Relaxed crystal structures

CsCoAlF6 (Imma), relaxed in HSE06:
{"group": "Imma", "cell": {"a": 7.117, "b": 7.34, "c": 10.166}, "sites": [["Cs", "4e", 0, 0.25, 0.6184], ["Co", "4a", 0, 0, 0], ["Al", "4c", 0.25, 0.25, 0.25], ["F", "4e", 0, 0.25, 0.293], ["F", "4e", 0, 0.25, 0.9206], ["F", "16j", 0.2121, 0.0763, 0.1284]]}

Cs3Co2F9 (C2/c), relaxed in HSE06:
{"group": "C2/c", "cell": {"a": 11.806, "b": 10.921, "c": 8.67, "beta": 99.08}, "sites": [["Cs", "4e", 0, 0.0993, 0.25], ["Cs", "8f", 0.182, 0.4357, 0.06], ["Co", "8f", 0.0919, 0.2444, 0.6627], ["F", "4e", 0, 0.6193, 0.25], ["F", "8f", 0.0607, 0.3139, 0.4706], ["F", "8f", 0.0711, 0.1762, 0.87], ["F", "8f", 0.1529, 0.0969, 0.6019], ["F", "8f", 0.2288, 0.3113, 0.7549]]}

CoF2 (P42/mnm), relaxed in HSE06:
{"group": "P4_2/mnm", "cell": {"a": 4.715, "c": 3.186}, "sites": [["Co", "2a", 0, 0, 0], ["F", "4f", 0.3041, 0.3041, 0]]}

CsCoF6 (R-3m), relaxed in HSE06:
{"group": "R-3m", "cell": {"a": 5.794, "c": 15.463}, "sites": [["Cs", "3a", 0, 0, 0], ["Co", "3b", 0, 0, 0.5], ["F", "18h", 0.1413, 0.8587, 0.4348]]}

CoF3 (R-3c), relaxed in HSE06:
{"group": "R-3c", "cell": {"a": 5.217, "c": 13.229}, "sites": [["Co", "6b", 0, 0, 0], ["F", "18e", 0.4257, 0, 0.25]]}

Cs2CoF5 (P4/mmm), relaxed in HSE06:
{"group": "P4/mmm", "cell": {"a": 6.621, "c": 4.034}, "sites": [["Cs", "2e", 0, 0.5, 0.5], ["Co", "1a", 0, 0, 0], ["F", "1b", 0, 0, 0.5], ["F", "4j", 0.2014, 0.2014, 0]]}

Cs2CoF5 (Cmmm), relaxed in HSE06:
{"group": "Cmmm", "cell": {"a": 9.615, "b": 9.126, "c": 4.033}, "sites": [["Cs", "4f", 0.25, 0.25, 0.5], ["Co", "2a", 0, 0, 0], ["F", "2d", 0, 0, 0.5], ["F", "4g", 0.2007, 0, 0], ["F", "4i", 0, 0.2023, 0]]}

Cs4Co3F10 (Cmce), relaxed in HSE06:
{"group": "Cmce", "cell": {"a": 6.253, "b": 14.613, "c": 14.07}, "sites": [["Cs", "8f", 0, 0.0443, 0.3606], ["Cs", "8f", 0, 0.2466, 0.1117], ["Co", "4a", 0, 0, 0], ["Co", "8f", 0, 0.1194, 0.8461], ["F", "8e", 0.25, 0.3863, 0.25], ["F", "8f", 0, 0.0243, 0.1445], ["F", "8f", 0, 0.2473, 0.3517], ["F", "16g", 0.2129, 0.0987, 0.9616]]}

CoAl2F9 (P-3m1), relaxed in HSE06:
{"group": "P-3m1", "cell": {"a": 5.184, "c": 6.379}, "sites": [["Co", "1a", 0, 0, 0], ["Al", "2d", "1/3", "2/3", 0.3407], ["F", "3f", 0.5, 0, 0.5], ["F", "6i", 0.1708, 0.8292, 0.1751]]}

Cs3CoF5 (I4/mcm), relaxed in HSE06:
{"group": "I4/mcm", "cell": {"a": 8.055, "c": 12.915}, "sites": [["Cs", "4a", 0, 0, 0.25], ["Cs", "8h", 0.1801, 0.6801, 0], ["Co", "4b", 0, 0.5, 0.25], ["F", "4c", 0, 0, 0], ["F", "16l", 0.1326, 0.6326, 0.3411]]}

CoAlF5 (Immm), relaxed in HSE06:
{"group": "Immm", "cell": {"a": 3.543, "b": 6.194, "c": 7.45}, "sites": [["Co", "2a", 0, 0, 0], ["Al", "2c", 0.5, 0.5, 0], ["F", "2d", 0.5, 0, 0.5], ["F", "4h", 0, 0.2953, 0.5], ["F", "4i", 0, 0, 0.2604]]}

CoAlF5 (Immm), relaxed in PBE0:
{"group": "Immm", "cell": {"a": 3.541, "b": 6.19, "c": 7.448}, "sites": [["Co", "2a", 0, 0, 0], ["Al", "2c", 0.5, 0.5, 0], ["F", "2d", 0.5, 0, 0.5], ["F", "4h", 0, 0.2954, 0.5], ["F", "4i", 0, 0, 0.2604]]}
